Relaxed crystal structures

Cs4Pd (I4/mmm), relaxed in r2SCAN+rVV10:
{"group": "I4/mmm", "cell": {"a": 6.955, "c": 16.83}, "sites": [["Pd", "2a", 0, 0, 0], ["Cs", "4c", 0, 0.5, 0], ["Cs", "4e", 0, 0, 0.1983]]}

Ba4Pd (I4/mmm), relaxed in r2SCAN+rVV10:
{"group": "I4/mmm", "cell": {"a": 6.372, "c": 13.081}, "sites": [["Pd", "2a", 0, 0, 0], ["Ba", "4c", 0, 0.5, 0], ["Ba", "4e", 0, 0, 0.2375]]}

Cs4Pd (Im-3m), relaxed in r2SCAN+rVV10:
{"group": "Im-3m", "cell": {"a": 8.625}, "sites": [["Pd", "2a", 0, 0, 0], ["Cs", "8c", 0.25, 0.25, 0.25]]}

Sc4Pd (I4/mmm), relaxed in r2SCAN+rVV10:
{"group": "I4/mmm", "cell": {"a": 3.334, "c": 19.846}, "sites": [["Pd", "2a", 0, 0, 0], ["Sc", "4e", 0, 0, 0.4205], ["Sc", "4e", 0, 0, 0.1915]]}

Cs4Pd (Cmcm), relaxed in r2SCAN+rVV10:
{"group": "Cmcm", "cell": {"a": 5.569, "b": 54.248, "c": 5.131}, "sites": [["Pd", "4c", 0, 0.0052, 0.25], ["Cs", "4c", 0, 0.4725, 0.25], ["Cs", "4c", 0, 0.0655, 0.25], ["Cs", "4c", 0, 0.3623, 0.25], ["Cs", "4c", 0, 0.212, 0.25]]}

K4Pd (Cmcm), relaxed in r2SCAN+rVV10:
{"group": "Cmcm", "cell": {"a": 5.044, "b": 46.464, "c": 4.758}, "sites": [["Pd", "4c", 0, 0.01, 0.25], ["K", "4c", 0, 0.47, 0.25], ["K", "4c", 0, 0.0788, 0.25], ["K", "4c", 0, 0.3526, 0.25], ["K", "4c", 0, 0.2159, 0.25]]}

Cs4Pd (P4/mcc), relaxed in r2SCAN+rVV10:
{"group": "P4/mcc", "cell": {"a": 9.135, "c": 8.705}, "sites": [["Cs", "8m", 0.1798, 0.2512, 0], ["Pd", "2a", 0, 0, 0.25]]}

Rb4Pd (P63/m), relaxed in r2SCAN+rVV10:
{"group": "P6_3/m", "cell": {"a": 11.982, "c": 5.241}, "sites": [["Pd", "2a", 0, 0, 0.25], ["Rb", "6h", 0.2446, 0.2836, 0.25], ["Rb", "2d", "2/3", "1/3", 0.25]]}

Cs4Pd (P-6m2), relaxed in r2SCAN+rVV10:
{"group": "P-6m2", "cell": {"a": 5.606, "c": 13.332}, "sites": [["Pd", "1c", "1/3", "2/3", 0], ["Cs", "1e", "2/3", "1/3", 0], ["Cs", "2g", 0, 0, 0.177], ["Cs", "1d", "1/3", "2/3", 0.5]]}

Rb4Pd (P-3m1), relaxed in r2SCAN:
{"group": "P-3m1", "cell": {"a": 4.71, "c": 35.316}, "sites": [["Pd", "2d", "1/3", "2/3", 0], ["Rb", "2c", 0, 0, 0.0599], ["Rb", "2d", "1/3", "2/3", 0.1927], ["Rb", "2c", 0, 0, 0.3156], ["Rb", "2d", "1/3", "2/3", 0.4385]]}

Rb4Pd (P-3m1), relaxed in r2SCAN+rVV10:
{"group": "P-3m1", "cell": {"a": 4.663, "c": 34.683}, "sites": [["Pd", "2d", "1/3", "2/3", 0], ["Rb", "2c", 0, 0, 0.061], ["Rb", "2d", "1/3", "2/3", 0.1905], ["Rb", "2c", 0, 0, 0.3143], ["Rb", "2d", "1/3", "2/3", 0.4381]]}

Rb4Pd (Cmcm), relaxed in r2SCAN+rVV10:
{"group": "Cmcm", "cell": {"a": 5.269, "b": 51.028, "c": 4.874}, "sites": [["Pd", "4c", 0, 0.0083, 0.25], ["Rb", "4c", 0, 0.4714, 0.25], ["Rb", "4c", 0, 0.0737, 0.25], ["Rb", "4c", 0, 0.3559, 0.25], ["Rb", "4c", 0, 0.2151, 0.25]]}

Ti4Pd (I4/mmm), relaxed in r2SCAN:
{"group": "I4/mmm", "cell": {"a": 3.168, "c": 16.47}, "sites": [["Pd", "2a", 0, 0, 0], ["Ti", "4e", 0, 0, 0.4031], ["Ti", "4e", 0, 0, 0.1976]]}

Fr4Pd (Cmcm), relaxed in r2SCAN+rVV10:
{"group": "Cmcm", "cell": {"a": 5.513, "b": 54.533, "c": 5.121}, "sites": [["Pd", "4c", 0, 0.0058, 0.25], ["Fr", "4c", 0, 0.4712, 0.25], ["Fr", "4c", 0, 0.0678, 0.25], ["Fr", "4c", 0, 0.3598, 0.25], ["Fr", "4c", 0, 0.2133, 0.25]]}

Rb4Pd (P-3m1), relaxed in r2SCAN+rVV10:
{"group": "P-3m1", "cell": {"a": 5.158, "c": 49.13}, "sites": [["Pd", "3e", 0.5, 0, 0], ["Rb", "2c", 0, 0, 0.0441], ["Rb", "2d", "1/3", "2/3", 0.1274], ["Rb", "2d", "2/3", "1/3", 0.2094], ["Rb", "2c", 0, 0, 0.2921], ["Rb", "2d", "1/3", "2/3", 0.3754], ["Rb", "2d", "2/3", "1/3", 0.4584]]}

Rb4Pd (Pmmn), relaxed in r2SCAN+rVV10:
{"group": "Pmmn", "origin": 2, "cell": {"a": 5.194, "b": 4.847, "c": 52.758}, "sites": [["Pd", "2a", 0.25, 0.25, 0.0597], ["Pd", "2b", 0.25, 0.75, 0.0436], ["Rb", "2a", 0.25, 0.25, 0.9221], ["Rb", "2b", 0.25, 0.75, 0.98], ["Rb", "2a", 0.25, 0.25, 0.1223], ["Rb", "2a", 0.25, 0.25, 0.809], ["Rb", "2a", 0.25, 0.25, 0.2601], ["Rb", "2a", 0.25, 0.25, 0.6716], ["Rb", "2a", 0.25, 0.25, 0.3971], ["Rb", "2a", 0.25, 0.25, 0.5343]]}
